Relaxed surfaces of InScSiO5 (Pnma)

Miller indices refer to the conventional cell with roughly a = 7.0 Å, b = 3.3 Å, c = 14.3 Å. A slab's termination, or an adsorbate's site, needn't be the most stable one. Unless it was free, the lattice is the bulk crystal's, which may come from another functional.

A (101) slab (8 In, 40 O, 8 Sc and 8 Si atoms), relaxed in r2SCAN:
64
Lattice="3.2315 0 0 0 16.4029 0 0 0 27.2653" pbc="T T F"
O 2.424 4.85 7.089
O 0.808 6.902 7.368
Si 0.808 5.295 7.557
O 0.808 9.482 7.752
Sc 2.424 8.258 7.892
O 2.424 11.315 8.201
O 0.808 15.258 8.613
Si 0.808 11.01 8.692
O 2.424 1.831 8.754
O 0.808 4.843 9.149
In 2.424 14.084 9.204
Sc 0.808 0.76 9.439
O 0.808 12.615 9.523
O 2.424 7.681 9.84
In 2.424 3.517 10.015
O 0.808 10.151 10.14
O 2.424 0.018 10.719
In 0.808 6.57 10.828
O 0.808 2.54 10.952
Sc 2.424 9.474 11.227
O 2.424 13.978 11.413
O 2.424 5.342 11.48
In 0.808 12.657 11.825
O 0.808 8.322 12.15
O 2.424 11.258 12.176
Si 2.424 15.64 12.173
O 0.808 15.331 12.638
Sc 0.808 2.072 12.919
O 2.424 0.711 13.194
O 2.424 3.401 13.152
Si 2.424 5.035 13.316
O 0.808 5.606 13.316
O 2.424 7.683 13.949
Si 0.808 8.254 13.949
O 0.808 9.888 14.113
O 0.808 12.578 14.071
Sc 2.424 11.217 14.346
O 2.424 14.361 14.627
O 0.808 2.031 15.089
O 2.424 4.967 15.116
Si 0.808 14.053 15.093
In 2.424 0.632 15.44
O 0.808 7.947 15.786
O 0.808 15.714 15.852
Sc 0.808 3.815 16.039
O 2.424 10.749 16.314
In 2.424 6.719 16.437
O 0.808 13.271 16.546
O 2.424 3.139 17.125
In 0.808 9.772 17.25
O 0.808 5.609 17.425
O 2.424 0.675 17.743
Sc 2.424 12.529 17.827
O 2.424 8.446 18.116
In 0.808 15.608 18.061
O 0.808 11.459 18.511
Si 2.424 2.279 18.574
O 2.424 14.434 18.653
O 0.808 1.974 19.064
Sc 0.808 5.032 19.373
O 2.424 3.807 19.513
Si 2.424 7.994 19.709
O 2.424 6.388 19.897
O 0.808 8.439 20.177

A (100) slab (8 In, 40 O, 8 Sc and 8 Si atoms), relaxed in r2SCAN:
64
Lattice="3.2315 0 0 0 14.7642 0 0 0 31.4052" pbc="T T F"
O 2.424 13.777 7.332
Si 0.808 13.53 7.958
O 0.808 11.969 8.383
O 0.808 14.565 9.237
Sc 2.424 10.894 9.391
O 0.808 2.605 9.537
In 2.424 1.378 9.789
O 0.808 9.739 9.793
O 2.424 5.133 10.961
O 2.424 8.302 11.004
O 2.424 12.144 10.955
Sc 0.808 3.964 11.172
Si 0.808 8.765 11.29
In 0.808 13.531 11.409
O 2.424 0.115 11.537
O 2.424 2.583 11.896
O 0.808 10.11 12.281
O 0.808 7.632 12.731
In 2.424 6.209 12.809
Si 2.424 1.327 12.979
Sc 2.424 11.148 13.01
O 0.808 0.81 13.222
O 0.808 4.803 13.233
O 0.808 12.555 13.325
O 2.424 2.221 14.475
O 2.424 9.918 14.626
O 2.424 13.918 14.616
Sc 0.808 3.6 14.852
In 0.808 8.509 14.863
Si 0.808 13.456 14.909
O 2.424 7.126 15.046
O 2.424 4.649 15.645
O 0.808 12.031 15.76
O 0.808 14.508 16.359
In 2.424 1.127 16.542
Si 2.424 6.073 16.496
Sc 2.424 10.982 16.553
O 0.808 2.536 16.779
O 0.808 6.536 16.79
O 0.808 9.603 16.93
O 2.424 5.173 18.08
O 2.424 8.193 18.183
O 2.424 12.185 18.173
Sc 0.808 3.766 18.395
Si 0.808 8.709 18.426
In 0.808 13.591 18.596
O 2.424 0.25 18.675
O 2.424 2.728 19.124
O 0.808 9.965 19.509
O 0.808 7.497 19.868
In 2.424 6.149 19.996
Si 2.424 1.383 20.115
Sc 2.424 11.346 20.233
O 0.808 0.92 20.401
O 0.808 12.515 20.444
O 0.808 4.762 20.45
O 2.424 2.357 21.612
In 0.808 8.76 21.616
O 2.424 9.987 21.868
Sc 0.808 3.512 22.014
O 2.424 7.183 22.168
O 2.424 4.587 23.022
Si 2.424 6.148 23.447
O 0.808 6.395 24.073

A (201) slab (12 In, 60 O, 12 Sc and 12 Si atoms), relaxed in r2SCAN with the first 42 atoms held:
96
Lattice="3.2315 0 0 0 30.381 0 0 0 27.0773" pbc="T T F"
O 0.808 6.206 11.336
O 2.424 12.007 11.309
In 0.808 13.447 11.266
Si 0.808 28.488 11.287
O 0.808 19.713 11.768
O 2.424 25.018 11.836
In 2.424 0.903 12.338
O 0.808 2.343 12.296
O 2.424 8.144 12.268
Si 2.424 16.243 12.317
Si 0.808 8.67 12.407
In 0.808 23.718 12.457
O 0.808 27.339 12.496
O 0.808 29.876 12.477
O 0.808 15.84 12.681
O 2.424 5.19 12.919
O 0.808 10.244 12.957
O 2.424 22.402 12.977
Sc 2.424 11.478 13.4
O 0.808 12.914 13.453
Sc 2.424 26.445 13.454
Sc 0.808 3.936 13.623
O 2.424 17.467 13.625
Sc 0.808 18.903 13.677
O 0.808 7.979 14.101
O 2.424 20.137 14.12
O 0.808 25.191 14.158
O 2.424 14.541 14.396
O 2.424 0.505 14.6
O 2.424 3.042 14.581
In 2.424 6.663 14.621
Si 2.424 21.711 14.67
In 0.808 29.478 14.739
Si 0.808 14.138 14.76
O 0.808 22.237 14.809
O 2.424 28.038 14.782
O 0.808 5.363 15.241
O 2.424 10.668 15.309
O 2.424 24.175 15.741
Si 2.424 1.893 15.79
In 2.424 16.934 15.811
O 0.808 18.374 15.769
O 2.424 12.834 7.348
Si 0.808 12.757 8.009
O 2.424 8.917 8.437
O 2.424 22.79 8.543
O 0.808 16.86 8.662
O 0.808 11.435 8.917
O 0.808 14.11 8.959
In 0.808 7.698 9.108
Si 0.808 23.137 9.085
In 2.424 15.7 9.175
O 0.808 24.741 9.246
O 2.424 6.429 9.507
O 2.424 19.622 9.534
Sc 2.424 10.346 9.815
Sc 0.808 18.481 9.96
Sc 2.424 25.999 10.012
O 0.808 27.209 10.017
O 2.424 1.505 10.215
Sc 0.808 2.707 10.301
O 2.424 4.108 10.541
O 0.808 22.381 10.565
O 0.808 9.247 10.717
O 2.424 28.86 10.909
O 2.424 17.295 11.008
Si 2.424 5.672 11.086
O 2.424 14.816 11.159
In 2.424 20.938 11.211
In 0.808 9.443 15.866
O 0.808 15.565 15.918
Si 0.808 24.709 15.991
O 0.808 13.086 16.069
O 0.808 1.521 16.168
O 2.424 21.134 16.361
O 2.424 8 16.512
O 0.808 26.273 16.536
Sc 2.424 27.674 16.777
O 0.808 28.876 16.862
O 2.424 3.172 17.06
Sc 0.808 4.382 17.065
Sc 2.424 11.9 17.117
Sc 0.808 20.035 17.262
O 0.808 10.759 17.543
O 0.808 23.952 17.57
O 2.424 5.64 17.831
In 0.808 14.681 17.902
Si 2.424 7.244 17.993
In 2.424 22.683 17.97
O 2.424 16.27 18.119
O 2.424 18.946 18.16
O 2.424 13.521 18.416
O 0.808 7.59 18.534
O 0.808 21.464 18.64
Si 2.424 17.624 19.068
O 0.808 17.547 19.73
